Relaxed structures from a DFT study of Nb at the coincidence interface of Mo(110) with O-terminated α-quartz SiO2(0001)

They can include metastable forms and reference structures, such as a clean host or a free molecule. Learned potentials proposed many of the starting structures, and made any amorphous part.

A slab (Mo100NbO72Si30, net moment 3.5 μB), relaxed in r2SCAN with the first 35 atoms held:
203
Lattice="-5.4572 7.7176 0 -11.8239 -5.1451 0 0 0 35.64" pbc="T T F"
Si -12.531 -2.792 15.338
Si -7.523 -2.19 15.453
Si -14.877 1.474 15.468
Si -10.098 1.715 15.466
Si -5.642 1.717 15.479
Si -8.305 5.784 15.452
O -11.284 -2.181 16.149
O -13.486 1.748 16.289
O -7.02 1.66 16.337
O -9.639 5.588 16.342
O -8.462 -3.113 16.423
O -1.855 1.932 16.425
O -6.837 -1.115 16.478
O -10.925 0.724 16.47
O -9.459 2.805 16.505
O -16.039 1.476 16.639
O -4.506 1.902 16.625
O -7.241 6.363 16.605
Mo -7.851 2.904 17.947
Mo -13.236 3.101 17.922
Mo -7.103 0.399 17.982
Mo -1.542 0.508 18.017
Mo -12.432 0.595 17.952
Mo -11.426 -2.147 18.101
Mo -5.852 -2.061 18.081
Mo -5.995 5.548 18.121
Mo -8.857 -2.112 18.238
Mo -9.684 0.322 18.194
Mo -16.141 3.01 18.227
Mo -5.123 3.145 18.238
Mo -2.332 3.076 18.17
Mo -10.656 3.222 18.189
Mo -8.697 5.745 18.187
Mo -15.092 0.411 18.263
Mo -4.177 0.569 18.258
O -3.887 0.283 6.488
O -6.86 4.263 6.542
O -13.825 -0.554 6.609
O -9.393 -0.781 6.69
O -11.232 -4.004 6.813
O -12.022 2.919 6.926
O -3.334 3.762 7.005
O -8 1.273 7.318
O -9.92 -3.288 7.414
O -9.96 5.658 7.541
O -5.913 -2.205 7.769
Si -3.977 -0.5 7.881
Si -8.971 0.089 7.991
O -8.261 2.532 7.987
Si -6.903 3.517 7.962
Si -13.982 -1.161 8.094
Si -11.827 3.932 8.134
Si -10.667 -4.453 8.261
O -5.565 2.692 8.343
O -15.461 1.843 8.547
O -13.082 -2.36 8.65
O -2.565 -0.824 8.639
O -10.206 0.741 8.813
O -4.873 0.251 9.012
O -13.187 4.334 8.97
O -8.114 -0.749 9.074
O -10.797 3.301 9.224
O -7.203 4.451 9.261
O -14.232 -0.263 9.405
O -11.471 -4.1 9.622
Si -5.306 1.691 9.575
Si -7.911 5.781 9.807
Si -7.826 -2.08 9.922
Si -15.124 0.989 9.875
Si -10.45 1.89 9.911
Si -12.437 -2.868 10.034
O -9.354 5.405 10.41
O -6.637 1.545 10.457
O -4.187 2.333 10.559
O -4.631 5.59 10.605
O -6.484 -1.939 10.797
O -11.574 -1.733 10.806
O -11.695 1.452 10.849
O -14.292 1.87 10.943
O -9.182 2.039 10.902
O -9.024 -2.3 10.974
O -1.719 1.794 11.104
O -7.071 6.389 11.052
Si -5.056 -2.099 11.48
Si -7.753 1.778 11.564
Si -3.103 2.328 11.736
Si -5.654 6.101 11.74
Si -10.323 -1.903 11.812
Si -12.939 1.744 11.807
O -4.794 -0.744 12.315
O -16.898 2.282 12.416
O -2.979 3.818 12.37
O -7.731 0.446 12.495
O -7.444 3.038 12.534
O -10.476 4.386 12.546
O -12.766 3.136 12.632
O -10.129 -0.534 12.664
O -10.543 -3.061 12.904
O -13.063 0.549 12.895
O -3.479 1.387 12.993
O -5.823 5.044 12.951
Si -13.954 -0.615 13.541
Si -8.801 -0.183 13.512
Si -4.159 0.045 13.538
Si -11.522 3.649 13.52
Si -10.945 -4.451 13.559
Si -6.674 3.886 13.648
O -8.306 -1.534 14.228
O -13.037 -1.719 14.264
O -3.034 -0.809 14.324
O -10.915 2.356 14.259
O -15.162 2.643 14.403
O -5.639 2.991 14.503
O -12.146 -4.182 14.612
O -5.335 0.403 14.607
O -14.885 0.048 14.708
O -8.981 0.844 14.733
O -7.734 4.464 14.744
O -11.862 4.626 14.753
Mo -11.514 1.795 20.224
Mo -8.726 1.765 20.244
Mo -12.398 -3.368 20.34
Mo -9.655 -3.389 20.312
Mo -13.25 -0.812 20.318
Mo -10.596 -0.782 20.329
Mo -7.818 -0.829 20.332
Mo -5.132 -0.787 20.291
Mo -14.178 1.759 20.282
Mo -6.05 1.795 20.289
Mo -3.265 1.77 20.312
Mo -9.64 4.336 20.302
Mo -12.406 4.378 20.336
Mo -6.946 4.356 20.296
Mo -4.183 4.353 20.349
Mo -5.144 6.934 20.296
Mo -2.355 -0.796 20.371
Mo -8.761 -2.072 22.544
Mo -6.01 -2.092 22.533
Mo -15.112 0.492 22.547
Mo -12.378 0.492 22.549
Mo -9.67 0.498 22.513
Mo -6.935 0.482 22.534
Mo -13.286 3.062 22.532
Mo -10.553 3.055 22.523
Mo -7.839 3.056 22.537
Mo -8.755 5.638 22.541
Mo -11.47 -2.101 22.567
Mo -4.205 0.491 22.558
Mo -1.474 0.487 22.556
Mo -5.111 3.048 22.552
Mo -16.017 3.051 22.556
Mo -2.374 3.068 22.563
Mo -6.016 5.62 22.567
Mo -12.388 4.341 24.749
Mo -12.383 -3.369 24.797
Mo -9.65 -3.38 24.781
Mo -13.295 -0.802 24.772
Mo -10.565 -0.802 24.785
Mo -7.838 -0.794 24.755
Mo -5.106 -0.798 24.768
Mo -2.375 -0.792 24.797
Mo -14.207 1.767 24.783
Mo -11.474 1.769 24.756
Mo -8.747 1.775 24.755
Mo -6.018 1.783 24.767
Mo -3.288 1.774 24.784
Mo -9.656 4.346 24.759
Mo -4.193 4.342 24.791
Mo -6.932 4.354 24.762
Mo -5.106 6.923 24.781
Mo -11.481 -2.088 27.026
Mo -8.743 -2.1 27.007
Mo -6.02 -2.081 26.995
Mo -15.107 0.489 26.989
Mo -12.389 0.493 27.007
Mo -9.668 0.479 27.014
Mo -6.93 0.484 27
Mo -4.208 0.502 27.017
Mo -1.464 0.491 27.032
Mo -7.836 3.049 27.008
Mo -16.042 3.074 27.038
Mo -13.285 3.055 26.995
Mo -10.569 3.073 27.002
Mo -5.117 3.065 26.998
Mo -8.737 5.645 27.02
Mo -5.995 5.624 27.026
Mo -2.366 3.053 27.053
Mo -9.583 -3.34 29.095
Mo -10.538 -0.766 29.082
Mo -7.802 -0.771 29.126
Mo -5.154 -0.834 29.132
Mo -2.408 -0.83 29.084
Mo -13.276 -0.698 29.105
Mo -3.358 1.728 29.101
Mo -14.169 1.769 29.129
Mo -11.466 1.826 29.132
Mo -8.756 1.765 29.134
Mo -6.014 1.761 29.141
Mo -9.658 4.349 29.129
Mo -6.959 4.296 29.139
Mo -12.401 4.353 29.137
Mo -5.092 6.87 29.093
Nb -4.22 4.351 29.264

A slab (Mo100NbO72Si30, net moment 3.5 μB), relaxed in r2SCAN with the first 35 atoms held:
203
Lattice="-5.4572 7.7176 0 -11.8239 -5.1451 0 0 0 35.64" pbc="T T F"
Si -12.531 -2.792 15.338
Si -7.523 -2.19 15.453
Si -14.877 1.474 15.468
Si -10.098 1.715 15.466
Si -5.642 1.717 15.479
Si -8.305 5.784 15.452
O -11.284 -2.181 16.149
O -13.486 1.748 16.289
O -7.02 1.66 16.337
O -9.639 5.588 16.342
O -8.462 -3.113 16.423
O -1.855 1.932 16.425
O -6.837 -1.115 16.478
O -10.925 0.724 16.47
O -9.459 2.805 16.505
O -16.039 1.476 16.639
O -4.506 1.902 16.625
O -7.241 6.363 16.605
Mo -7.851 2.904 17.947
Mo -13.236 3.101 17.922
Mo -7.103 0.399 17.982
Mo -1.542 0.508 18.017
Mo -12.432 0.595 17.952
Mo -11.426 -2.147 18.101
Mo -5.852 -2.061 18.081
Mo -5.995 5.548 18.121
Mo -8.857 -2.112 18.238
Mo -9.684 0.322 18.194
Mo -16.141 3.01 18.227
Mo -5.123 3.145 18.238
Mo -2.332 3.076 18.17
Mo -10.656 3.222 18.189
Mo -8.697 5.745 18.187
Mo -15.092 0.411 18.263
Mo -4.177 0.569 18.258
O -3.886 0.285 6.49
O -6.862 4.26 6.542
O -13.827 -0.552 6.609
O -9.391 -0.783 6.689
O -11.235 -4.005 6.813
O -12.02 2.92 6.924
O -3.336 3.763 7.006
O -8.006 1.275 7.314
O -9.924 -3.287 7.415
O -9.959 5.66 7.542
O -5.912 -2.204 7.769
Si -3.976 -0.499 7.882
Si -8.973 0.088 7.99
O -8.261 2.531 7.991
Si -6.904 3.516 7.963
Si -13.983 -1.159 8.094
Si -11.826 3.933 8.133
Si -10.669 -4.453 8.261
O -5.566 2.691 8.344
O -15.461 1.845 8.548
O -13.082 -2.358 8.649
O -2.564 -0.824 8.641
O -10.207 0.74 8.813
O -4.872 0.251 9.014
O -13.186 4.335 8.968
O -8.115 -0.748 9.074
O -10.797 3.301 9.224
O -7.204 4.451 9.261
O -14.233 -0.261 9.405
O -11.473 -4.1 9.622
Si -5.307 1.691 9.576
Si -7.911 5.781 9.808
Si -7.827 -2.079 9.921
Si -15.126 0.99 9.876
Si -10.451 1.89 9.911
Si -12.439 -2.867 10.034
O -9.356 5.406 10.409
O -6.64 1.544 10.456
O -4.191 2.334 10.562
O -4.633 5.591 10.605
O -6.486 -1.938 10.797
O -11.575 -1.733 10.806
O -11.697 1.452 10.847
O -14.294 1.87 10.945
O -9.184 2.037 10.903
O -9.025 -2.301 10.971
O -1.721 1.795 11.102
O -7.072 6.388 11.054
Si -5.057 -2.098 11.48
Si -7.755 1.778 11.564
Si -3.105 2.328 11.737
Si -5.654 6.101 11.74
Si -10.323 -1.904 11.811
Si -12.939 1.744 11.807
O -4.795 -0.743 12.316
O -16.899 2.283 12.416
O -2.98 3.818 12.371
O -7.73 0.447 12.496
O -7.444 3.039 12.532
O -10.476 4.387 12.545
O -12.766 3.136 12.632
O -10.128 -0.535 12.662
O -10.543 -3.061 12.904
O -13.062 0.549 12.895
O -3.478 1.387 12.994
O -5.822 5.044 12.951
Si -13.954 -0.615 13.542
Si -8.8 -0.183 13.512
Si -4.159 0.045 13.538
Si -11.522 3.65 13.52
Si -10.946 -4.451 13.56
Si -6.675 3.886 13.647
O -8.306 -1.534 14.227
O -13.037 -1.719 14.263
O -3.034 -0.809 14.323
O -10.914 2.356 14.259
O -15.162 2.643 14.402
O -5.64 2.99 14.502
O -12.146 -4.183 14.613
O -5.335 0.403 14.608
O -14.885 0.047 14.709
O -8.981 0.843 14.734
O -7.734 4.464 14.744
O -11.862 4.626 14.753
Mo -11.514 1.796 20.226
Mo -8.726 1.765 20.245
Mo -12.398 -3.366 20.339
Mo -9.655 -3.392 20.311
Mo -13.25 -0.811 20.316
Mo -10.595 -0.781 20.33
Mo -7.819 -0.831 20.333
Mo -5.132 -0.786 20.291
Mo -14.176 1.76 20.282
Mo -6.051 1.795 20.289
Mo -3.266 1.77 20.311
Mo -9.641 4.336 20.303
Mo -12.405 4.379 20.338
Mo -6.947 4.356 20.296
Mo -4.183 4.353 20.348
Mo -5.145 6.934 20.294
Mo -2.355 -0.796 20.37
Mo -8.76 -2.069 22.548
Mo -6.011 -2.094 22.535
Mo -15.112 0.492 22.543
Mo -12.374 0.492 22.549
Mo -9.671 0.498 22.517
Mo -6.934 0.483 22.538
Mo -5.113 3.048 22.55
Mo -13.286 3.06 22.535
Mo -10.552 3.054 22.525
Mo -7.842 3.055 22.538
Mo -8.756 5.636 22.543
Mo -11.47 -2.102 22.565
Mo -4.206 0.488 22.554
Mo -1.475 0.485 22.553
Mo -16.016 3.055 22.551
Mo -2.374 3.068 22.56
Mo -6.016 5.621 22.562
Mo -12.38 -3.367 24.792
Mo -9.652 -3.379 24.781
Mo -13.297 -0.801 24.769
Mo -10.562 -0.8 24.794
Mo -7.839 -0.797 24.758
Mo -5.107 -0.798 24.771
Mo -2.377 -0.793 24.79
Mo -14.205 1.773 24.774
Mo -11.473 1.77 24.762
Mo -8.748 1.773 24.76
Mo -6.02 1.777 24.762
Mo -3.291 1.773 24.781
Mo -12.384 4.342 24.752
Mo -9.658 4.345 24.764
Mo -6.934 4.349 24.765
Mo -4.195 4.343 24.783
Mo -5.107 6.92 24.779
Mo -11.488 -2.089 27.027
Mo -8.74 -2.103 27.01
Mo -6.021 -2.082 26.995
Mo -15.112 0.487 26.984
Mo -12.395 0.49 27.004
Mo -9.668 0.474 27.019
Mo -6.937 0.493 27.017
Mo -4.205 0.499 27.009
Mo -1.465 0.49 27.034
Mo -2.361 3.046 27.036
Mo -16.041 3.074 27.034
Mo -13.289 3.053 26.994
Mo -10.56 3.065 27.021
Mo -7.832 3.052 27.008
Mo -5.112 3.072 26.995
Mo -8.735 5.642 27.024
Mo -6.009 5.634 27.005
Mo -9.59 -3.35 29.092
Mo -10.546 -0.773 29.086
Mo -7.794 -0.804 29.13
Mo -5.144 -0.831 29.133
Mo -2.394 -0.816 29.085
Mo -13.33 -0.709 29.103
Mo -14.174 1.761 29.131
Mo -11.506 1.807 29.134
Mo -5.978 1.773 29.14
Mo -3.354 1.755 29.095
Mo -6.923 4.305 29.14
Mo -12.404 4.35 29.143
Mo -9.655 4.376 29.131
Mo -4.225 4.37 29.133
Mo -5.085 6.828 29.1
Nb -8.748 1.769 29.279

A slab (Mo101NbO72Si30, net moment 0.7 μB), relaxed in r2SCAN with the first 35 atoms held:
204
Lattice="-5.4572 7.7176 0 -11.8239 -5.1451 0 0 0 35.64" pbc="T T F"
Si -12.531 -2.792 15.338
Si -7.523 -2.19 15.453
Si -14.877 1.474 15.468
Si -10.098 1.715 15.466
Si -5.642 1.717 15.479
Si -8.305 5.784 15.452
O -11.284 -2.181 16.149
O -13.486 1.748 16.289
O -7.02 1.66 16.337
O -9.639 5.588 16.342
O -8.462 -3.113 16.423
O -1.855 1.932 16.425
O -6.837 -1.115 16.478
O -10.925 0.724 16.47
O -9.459 2.805 16.505
O -16.039 1.476 16.639
O -4.506 1.902 16.625
O -7.241 6.363 16.605
Mo -7.851 2.904 17.947
Mo -13.236 3.101 17.922
Mo -7.103 0.399 17.982
Mo -1.542 0.508 18.017
Mo -12.432 0.595 17.952
Mo -11.426 -2.147 18.101
Mo -5.852 -2.061 18.081
Mo -5.995 5.548 18.121
Mo -8.857 -2.112 18.238
Mo -9.684 0.322 18.194
Mo -16.141 3.01 18.227
Mo -5.123 3.145 18.238
Mo -2.332 3.076 18.17
Mo -10.656 3.222 18.189
Mo -8.697 5.745 18.187
Mo -15.092 0.411 18.263
Mo -4.177 0.569 18.258
O -13.007 -1.24 6.649
O -11.702 3.567 6.573
O -6.9 4.371 6.576
O -9.87 -0.816 6.799
O -11.411 -3.845 6.867
O -8.4 1.409 6.947
O -4.751 -1.085 7.085
O -3.051 1.164 7.134
Nb -11.279 -1.963 7.201
O -3.339 2.455 7.774
Si -14.02 -1.527 7.896
Si -9.114 0.245 7.86
O -8.453 2.502 7.948
Si -7.094 3.528 7.868
Si -3.773 -0.106 8.024
Si -11.482 4.25 7.954
O -10.308 5.499 8.044
O -5.817 2.598 8.282
Si -10.824 -4.285 8.37
O -15.414 2.108 8.473
O -7.459 -2.985 8.643
O -10.241 -2.755 8.618
O -2.538 -0.915 8.654
O -14.647 -0.315 8.722
O -12.727 -2.063 8.815
O -8.092 -0.508 8.848
O -10.356 0.76 8.763
O -10.87 3.359 9.206
O -4.604 0.504 9.256
O -7.366 4.316 9.294
O -11.93 -4.374 9.573
Si -15.168 0.952 9.606
Si -5.413 1.845 9.623
Si -7.761 -1.839 9.723
Si -7.958 5.696 9.832
Si -10.475 1.967 9.864
Si -12.524 -3 10.186
O -4.646 5.652 10.434
O -6.708 1.443 10.462
O -9.365 5.406 10.524
O -6.476 -1.693 10.679
O -14.158 1.571 10.696
O -4.523 2.69 10.7
O -8.962 -2.1 10.795
O -9.19 2.087 10.826
O -11.618 1.425 10.873
O -2.088 1.867 10.889
O -7.066 6.32 11.044
O -11.614 -2.058 11.091
Si -5.141 -2.051 11.475
Si -7.797 1.82 11.549
Si -12.926 1.644 11.745
Si -3.341 2.44 11.745
Si -5.614 6.094 11.662
Si -10.177 -1.976 11.825
O -16.863 2.304 12.326
O -4.855 -0.768 12.396
O -3.023 3.873 12.401
O -7.793 0.52 12.515
O -7.441 3.101 12.475
O -10.684 4.378 12.46
O -12.864 3.032 12.597
O -10.121 -0.606 12.688
O -10.162 -3.196 12.862
O -13.047 0.495 12.87
O -5.723 5.031 12.886
O -3.579 1.411 12.959
Si -10.872 -4.466 13.505
Si -8.807 -0.176 13.529
Si -11.623 3.588 13.492
Si -13.956 -0.619 13.567
Si -4.183 0.048 13.565
Si -6.638 3.913 13.598
O -8.245 -1.516 14.203
O -10.9 2.336 14.22
O -13.042 -1.733 14.255
O -3.028 -0.765 14.35
O -15.151 2.588 14.376
O -12.094 -4.114 14.504
O -5.651 2.975 14.471
O -5.35 0.389 14.64
O -14.87 0.033 14.739
O -7.699 4.513 14.684
O -8.988 0.816 14.771
O -11.928 4.543 14.753
Mo -11.515 1.795 20.225
Mo -8.725 1.765 20.245
Mo -12.398 -3.367 20.339
Mo -9.655 -3.39 20.313
Mo -13.25 -0.812 20.317
Mo -10.595 -0.781 20.329
Mo -7.818 -0.83 20.332
Mo -5.132 -0.786 20.291
Mo -14.177 1.759 20.282
Mo -6.05 1.795 20.289
Mo -3.265 1.77 20.311
Mo -9.641 4.336 20.302
Mo -12.406 4.378 20.337
Mo -6.946 4.356 20.295
Mo -4.182 4.353 20.348
Mo -5.144 6.934 20.295
Mo -2.355 -0.797 20.37
Mo -8.76 -2.07 22.545
Mo -6.011 -2.094 22.534
Mo -15.112 0.492 22.544
Mo -12.376 0.493 22.548
Mo -9.671 0.498 22.514
Mo -6.934 0.483 22.536
Mo -5.111 3.047 22.549
Mo -13.286 3.06 22.535
Mo -10.553 3.055 22.523
Mo -7.842 3.055 22.535
Mo -8.756 5.637 22.541
Mo -11.47 -2.101 22.568
Mo -4.206 0.488 22.555
Mo -1.474 0.487 22.555
Mo -16.018 3.053 22.553
Mo -2.374 3.068 22.561
Mo -6.016 5.62 22.565
Mo -12.382 -3.37 24.794
Mo -9.651 -3.38 24.784
Mo -13.297 -0.801 24.773
Mo -10.563 -0.803 24.788
Mo -7.84 -0.796 24.756
Mo -5.105 -0.798 24.769
Mo -2.378 -0.791 24.793
Mo -14.205 1.772 24.777
Mo -11.473 1.769 24.76
Mo -8.748 1.774 24.757
Mo -6.02 1.779 24.761
Mo -3.289 1.774 24.785
Mo -12.387 4.343 24.75
Mo -9.657 4.345 24.762
Mo -4.194 4.344 24.787
Mo -6.932 4.353 24.761
Mo -5.104 6.923 24.781
Mo -11.485 -2.086 27.034
Mo -8.74 -2.1 27.013
Mo -6.022 -2.081 26.999
Mo -15.112 0.486 26.991
Mo -12.391 0.491 27.006
Mo -9.667 0.477 27.019
Mo -6.926 0.487 27.004
Mo -4.207 0.503 27.015
Mo -1.46 0.49 27.039
Mo -7.835 3.049 27.008
Mo -2.358 3.046 27.043
Mo -16.041 3.074 27.04
Mo -13.287 3.05 27
Mo -10.57 3.072 27.006
Mo -5.115 3.072 26.998
Mo -8.736 5.642 27.024
Mo -6.011 5.631 27.011
Mo -9.583 -3.339 29.094
Mo -10.545 -0.769 29.085
Mo -7.797 -0.765 29.13
Mo -5.153 -0.833 29.132
Mo -2.402 -0.822 29.086
Mo -13.318 -0.7 29.107
Mo -3.362 1.75 29.098
Mo -14.166 1.759 29.134
Mo -11.471 1.818 29.134
Mo -8.749 1.771 29.134
Mo -6.004 1.771 29.138
Mo -12.398 4.349 29.139
Mo -6.93 4.301 29.138
Mo -9.655 4.351 29.132
Mo -4.233 4.364 29.135
Mo -5.083 6.822 29.106

A slab (Mo101O72Si30, net moment 3.1 μB), relaxed in r2SCAN with the first 35 atoms held:
203
Lattice="-5.4572 7.7176 0 -11.8239 -5.1451 0 0 0 35.64" pbc="T T F"
Si -12.531 -2.792 15.338
Si -7.523 -2.19 15.453
Si -14.877 1.474 15.468
Si -10.098 1.715 15.466
Si -5.642 1.717 15.479
Si -8.305 5.784 15.452
O -11.284 -2.181 16.149
O -13.486 1.748 16.289
O -7.02 1.66 16.337
O -9.639 5.588 16.342
O -8.462 -3.113 16.423
O -1.855 1.932 16.425
O -6.837 -1.115 16.478
O -10.925 0.724 16.47
O -9.459 2.805 16.505
O -16.039 1.476 16.639
O -4.506 1.902 16.625
O -7.241 6.363 16.605
Mo -7.851 2.904 17.947
Mo -13.236 3.101 17.922
Mo -7.103 0.399 17.982
Mo -1.542 0.508 18.017
Mo -12.432 0.595 17.952
Mo -11.426 -2.147 18.101
Mo -5.852 -2.061 18.081
Mo -5.995 5.548 18.121
Mo -8.857 -2.112 18.238
Mo -9.684 0.322 18.194
Mo -16.141 3.01 18.227
Mo -5.123 3.145 18.238
Mo -2.332 3.076 18.17
Mo -10.656 3.222 18.189
Mo -8.697 5.745 18.187
Mo -15.092 0.411 18.263
Mo -4.177 0.569 18.258
O -13.778 -0.866 6.514
O -9.394 -0.601 6.616
O -11.587 3.835 6.584
O -6.974 4.554 6.656
O -4.226 -1.191 6.91
O -2.985 1.225 7.04
O -10.332 -3.374 7.382
O -7.973 1.363 7.469
O -3.402 2.472 7.674
O -9.636 5.315 7.747
O -8.401 2.695 7.818
Si -3.662 -0.013 7.939
Si -14.053 -1.523 7.972
Si -9.111 0.219 7.992
Si -7.096 3.726 8.042
Si -11.138 4.564 7.971
O -6.816 -2.151 8.412
O -5.772 2.918 8.425
O -10.368 1.027 8.611
O -15.425 1.94 8.637
O -12.767 -2.185 8.662
Si -10.023 -4.162 8.785
O -2.501 -0.595 8.897
O -4.85 0.508 8.891
O -14.681 -0.526 9.087
O -8.573 -0.695 9.173
O -10.794 3.537 9.195
O -8.612 -3.582 9.271
O -7.407 4.569 9.381
Si -5.382 1.863 9.566
Si -7.932 -2.112 9.749
O -11.262 -3.928 9.838
Si -15.235 0.821 9.774
Si -10.5 2.088 9.812
Si -8.025 5.923 9.971
Si -12.34 -2.761 10.1
O -6.684 1.526 10.442
O -9.499 5.617 10.493
O -4.311 2.459 10.621
O -4.785 5.59 10.552
O -11.689 1.601 10.796
O -9.196 2.127 10.78
O -6.678 -2.072 10.85
O -14.284 1.47 10.92
O -11.669 -1.607 11.018
O -1.788 1.846 10.959
O -9.016 -2.049 11.114
O -7.169 6.399 11.266
Si -5.259 -2.106 11.519
Si -7.814 1.832 11.519
Si -3.136 2.336 11.693
Si -12.944 1.657 11.774
Si -5.677 6.114 11.78
Si -10.331 -1.802 11.914
O -16.842 2.275 12.435
O -2.979 3.794 12.398
O -5.037 -0.798 12.451
O -7.822 0.542 12.499
O -7.467 3.101 12.489
O -10.571 4.325 12.526
O -12.869 3.038 12.656
O -10.224 -0.472 12.866
O -12.967 0.489 12.907
O -3.495 1.302 12.893
O -10.552 -3.02 12.974
O -5.779 5.053 13.007
Si -13.93 -0.621 13.53
Si -8.814 -0.141 13.547
Si -4.203 0.01 13.522
Si -11.607 3.587 13.503
Si -10.934 -4.43 13.573
Si -6.68 3.893 13.631
O -8.258 -1.487 14.237
O -13.055 -1.728 14.291
O -3.056 -0.832 14.308
O -10.929 2.326 14.261
O -15.163 2.671 14.449
O -5.661 2.967 14.485
O -12.148 -4.195 14.638
O -14.862 0.061 14.7
O -5.304 0.395 14.665
O -8.933 0.859 14.812
O -7.72 4.456 14.772
O -11.914 4.555 14.77
Mo -11.515 1.796 20.227
Mo -8.726 1.765 20.245
Mo -12.398 -3.367 20.342
Mo -9.656 -3.391 20.313
Mo -13.249 -0.812 20.32
Mo -10.595 -0.781 20.332
Mo -7.818 -0.831 20.334
Mo -5.131 -0.786 20.291
Mo -14.178 1.759 20.283
Mo -6.051 1.795 20.289
Mo -3.265 1.77 20.311
Mo -9.642 4.335 20.304
Mo -12.407 4.379 20.338
Mo -6.947 4.356 20.298
Mo -5.144 6.934 20.295
Mo -2.355 -0.797 20.372
Mo -4.183 4.353 20.35
Mo -8.76 -2.071 22.547
Mo -6.011 -2.094 22.536
Mo -15.112 0.492 22.545
Mo -12.376 0.493 22.549
Mo -9.671 0.498 22.515
Mo -6.934 0.483 22.537
Mo -13.287 3.06 22.536
Mo -10.553 3.055 22.524
Mo -7.842 3.055 22.535
Mo -8.756 5.638 22.542
Mo -11.47 -2.102 22.569
Mo -4.206 0.488 22.556
Mo -1.474 0.487 22.556
Mo -5.111 3.047 22.55
Mo -16.018 3.053 22.555
Mo -2.374 3.068 22.563
Mo -6.017 5.62 22.566
Mo -12.382 -3.369 24.796
Mo -9.651 -3.38 24.785
Mo -13.297 -0.801 24.774
Mo -10.564 -0.802 24.789
Mo -7.84 -0.796 24.757
Mo -5.106 -0.798 24.77
Mo -2.378 -0.792 24.794
Mo -14.205 1.771 24.779
Mo -11.474 1.768 24.761
Mo -8.748 1.774 24.758
Mo -6.021 1.779 24.762
Mo -3.289 1.774 24.786
Mo -12.387 4.343 24.751
Mo -9.657 4.345 24.763
Mo -4.194 4.344 24.788
Mo -6.932 4.353 24.762
Mo -5.104 6.923 24.782
Mo -11.486 -2.086 27.035
Mo -8.74 -2.1 27.014
Mo -6.022 -2.081 27
Mo -15.112 0.486 26.992
Mo -12.391 0.491 27.008
Mo -9.667 0.477 27.02
Mo -6.926 0.487 27.005
Mo -4.207 0.503 27.016
Mo -1.46 0.489 27.04
Mo -13.288 3.05 27.001
Mo -7.836 3.049 27.009
Mo -2.359 3.046 27.044
Mo -16.042 3.074 27.041
Mo -10.57 3.072 27.008
Mo -5.115 3.071 26.999
Mo -8.737 5.642 27.025
Mo -6.011 5.631 27.012
Mo -9.583 -3.34 29.095
Mo -10.545 -0.769 29.087
Mo -7.797 -0.765 29.131
Mo -5.153 -0.833 29.133
Mo -2.403 -0.822 29.087
Mo -13.318 -0.7 29.108
Mo -3.362 1.75 29.1
Mo -14.167 1.759 29.135
Mo -11.471 1.817 29.135
Mo -8.75 1.771 29.135
Mo -6.005 1.771 29.139
Mo -12.399 4.349 29.14
Mo -6.93 4.301 29.139
Mo -9.655 4.351 29.133
Mo -4.233 4.364 29.137
Mo -5.084 6.822 29.107
